Relaxed structures: AgAuS2

One point defect at a time was put into AgAuS2: S vacancy (site 1 of 2); Ag vacancy; Au vacancy. The perfect cell has 32 atoms. Its lattice was held, and the atoms relaxed.

AgAuS2 (P21/c), relaxed in r2SCAN:
{"group": "P2_1/c", "cell": {"a": 6.171, "b": 8.832, "c": 6.443, "beta": 109.21}, "sites": [["Ag", "4e", 0.2157, 0.1132, 0.9943], ["Au", "4e", 0.281, 0.6336, 0.9795], ["S", "4e", 0.0598, 0.6951, 0.2113], ["S", "4e", 0.4982, 0.0456, 0.7368]]}

AgAuS2 (P21/c), relaxed in PBEsol:
{"group": "P2_1/c", "cell": {"a": 6.049, "b": 8.797, "c": 6.309, "beta": 109.41}, "sites": [["Ag", "4e", 0.2142, 0.1119, 0.988], ["Au", "4e", 0.278, 0.6331, 0.9834], ["S", "4e", 0.0519, 0.6919, 0.2186], ["S", "4e", 0.4997, 0.5478, 0.7585]]}

A neutral S vacancy (site 1 of 2) in AgAuS2 (P21/c), 32-atom cell, relaxed in r2SCAN:
31
Lattice="4.0533 0 6.0822 0 8.8317 0 -8.2877 0 6.0889" pbc="T T T"
S -0.171 2.77 1.369
S -1.018 7.145 1.801
Ag 0.543 5.724 3.025
Au 0.662 1.435 3.133
Au -2.879 7.598 3.221
Ag -1.762 3.832 3.287
S -4.787 8.36 4.448
S -4.748 3.978 4.624
S 1.568 4.087 4.575
S 1.448 8.571 4.566
S -2.079 6.043 4.824
Au -0.216 3.02 5.653
Au -6.587 3.244 5.947
Ag -3.53 0.818 6.053
Ag -0.62 7.511 6.144
Ag -7.114 8.013 6.075
Au -3.945 5.543 6.211
Ag 2.659 1.018 6.284
Au 2.256 5.589 6.258
S -2.104 2.464 7.044
S -5.758 4.798 7.504
S 0.538 4.574 7.564
S 0.391 0.305 7.698
S -5.866 0.476 7.739
S -3.191 7.075 7.856
Au -1.439 1.131 8.916
Ag -1.672 5.447 8.939
Ag -4.56 3.352 9.067
Au -5.062 7.708 9.277
S -3.279 1.743 10.345
S -4.218 6.234 10.924

A neutral S vacancy (site 1 of 2) in AgAuS2 (P21/c), 32-atom cell, relaxed in PBEsol:
31
Lattice="3.965 0 5.9422 0 8.7967 0 -8.1338 0 5.9664" pbc="T T T"
S -0.227 2.788 1.359
S -0.945 7.159 1.742
Ag 0.593 5.755 2.952
Au 0.609 1.459 3.109
Ag -1.702 3.877 3.186
Au -2.812 7.559 3.155
S -4.728 8.288 4.385
S -4.66 3.948 4.491
S 1.548 4.068 4.45
S 1.395 8.532 4.492
S -1.99 5.977 4.696
Au -0.23 2.984 5.517
Au -6.495 3.238 5.828
Ag -7.058 8.095 5.895
Ag -3.461 0.717 5.994
Ag -0.559 7.427 5.998
Au -3.846 5.496 6.073
Au 2.231 5.576 6.113
Ag 2.546 1.028 6.195
S -2.118 2.45 6.892
S 0.495 4.55 7.393
S -5.649 4.776 7.372
S 0.361 0.297 7.509
S -5.783 0.518 7.574
S -3.096 7.072 7.655
Au -1.45 1.114 8.74
Ag -1.562 5.505 8.731
Ag -4.567 3.23 8.868
Au -4.974 7.68 9.063
S -3.279 1.686 10.166
S -4.092 6.204 10.67

A neutral Ag vacancy in AgAuS2 (P21/c), 32-atom cell, relaxed in r2SCAN:
31
Lattice="4.0533 0 6.0822 0 8.8317 0 -8.2877 0 6.0889" pbc="T T T"
S -0.119 2.643 1.307
S -1.036 7.269 1.646
Au 0.732 1.181 2.952
Ag -2.212 3.565 3.053
Au -2.865 7.691 3.137
S -1.129 1.77 4.356
S -4.7 8.417 4.487
S 1.529 8.403 4.479
S -4.715 3.977 4.64
S 1.55 3.943 4.736
S -2.047 6.125 4.731
Ag -3.463 1.047 6.027
Au -0.314 3.246 6.009
Au -6.556 3.262 5.981
Ag -0.753 7.762 6.049
Ag 2.842 0.786 6.179
Au -3.894 5.577 6.168
Au 2.299 5.61 6.208
Ag -6.89 7.703 6.175
S -2.243 2.7 7.381
S -5.732 4.879 7.498
S 0.484 4.856 7.536
S -5.735 0.415 7.705
S 0.343 0.432 7.685
S -3.081 7.082 7.805
Au -1.482 1.169 9.018
Ag -4.591 3.453 9.144
Ag -1.851 5.386 9.09
Au -4.93 7.649 9.244
S -3.345 1.768 10.43
S -4.134 6.136 10.875

A neutral Ag vacancy in AgAuS2 (P21/c), 32-atom cell, relaxed in PBEsol:
31
Lattice="3.965 0 5.9422 0 8.7967 0 -8.1338 0 5.9664" pbc="T T T"
S -0.208 2.664 1.299
S -0.959 7.258 1.57
Au 0.672 1.188 2.896
Ag -2.175 3.588 3.013
Au -2.783 7.65 3.062
S -1.194 1.761 4.29
S -4.615 8.346 4.425
S 1.488 8.37 4.388
S -4.621 3.931 4.522
S 1.486 3.934 4.58
S -1.954 6.064 4.604
Ag -3.385 0.999 5.922
Au -0.348 3.238 5.9
Au -6.471 3.268 5.882
Ag -0.691 7.702 5.896
Au -3.798 5.545 6.022
Au 2.258 5.597 6.03
Ag -6.736 7.667 6.04
Ag 2.814 0.733 6.071
S -2.276 2.691 7.263
S -5.634 4.896 7.364
S 0.457 4.869 7.384
S 0.335 0.438 7.498
S -5.633 0.454 7.515
S -2.966 7.076 7.602
Au -1.494 1.145 8.851
Ag -1.831 5.345 8.877
Ag -4.517 3.46 8.965
Au -4.821 7.636 9.018
S -3.365 1.749 10.246
S -4.013 6.103 10.602

A neutral Au vacancy in AgAuS2 (P21/c), 32-atom cell, relaxed in r2SCAN:
31
Lattice="4.0533 0 6.0822 0 8.8317 0 -8.2877 0 6.0889" pbc="T T T"
S -0.115 2.581 1.282
S -0.91 7.068 1.716
Ag -2.143 3.269 2.88
Ag 0.252 5.358 3.027
Au -2.756 7.653 3.147
S 1.531 8.637 4.232
S -4.574 8.394 4.5
S -1.516 1.683 4.637
S 1.377 3.948 4.67
S -4.707 4.002 4.709
S -1.968 6.124 4.785
Ag -0.354 7.708 5.813
Ag 2.66 1.147 5.892
Au -6.595 3.328 5.993
Ag -3.449 1.054 6.069
Au -0.457 3.237 6.071
Au 2.267 5.592 6.163
Ag -7.188 8.2 6.222
Au -3.843 5.575 6.253
S -2.285 2.666 7.51
S -5.408 0.572 7.572
S -5.712 4.835 7.585
S 0.521 4.782 7.574
S 0.445 0.376 7.665
S -2.972 7.081 7.855
Au -1.392 1.137 9.056
Ag -5.029 2.872 9.065
Au -4.854 7.765 9.182
Ag -1.822 5.477 9.264
S -3.272 1.71 10.514
S -4.167 6.306 10.899

A neutral Au vacancy in AgAuS2 (P21/c), 32-atom cell, relaxed in PBEsol:
31
Lattice="3.965 0 5.9422 0 8.7967 0 -8.1338 0 5.9664" pbc="T T T"
S -0.166 2.564 1.315
S -0.813 7.06 1.657
Ag -2.13 3.334 2.88
Ag 0.27 5.333 2.953
Au -2.674 7.63 3.06
S 1.46 8.612 4.131
S -4.507 8.326 4.415
S -1.499 1.665 4.512
S 1.374 3.913 4.55
S -4.62 3.957 4.591
S -1.88 6.068 4.644
Ag -0.312 7.612 5.694
Ag 2.533 1.155 5.795
Ag -3.409 1.045 5.932
Au -0.465 3.222 5.94
Au -6.501 3.308 5.901
Au 2.253 5.57 6.011
Au -3.755 5.54 6.109
Ag -7.097 8.224 6.07
S 0.425 0.373 7.45
S -5.348 0.594 7.416
S -2.303 2.666 7.356
S 0.48 4.801 7.417
S -5.604 4.81 7.474
S -2.877 7.08 7.653
Au -1.404 1.123 8.864
Ag -4.968 2.831 8.872
Ag -1.771 5.468 9.047
Au -4.759 7.742 8.98
S -3.28 1.674 10.329
S -4.019 6.281 10.649
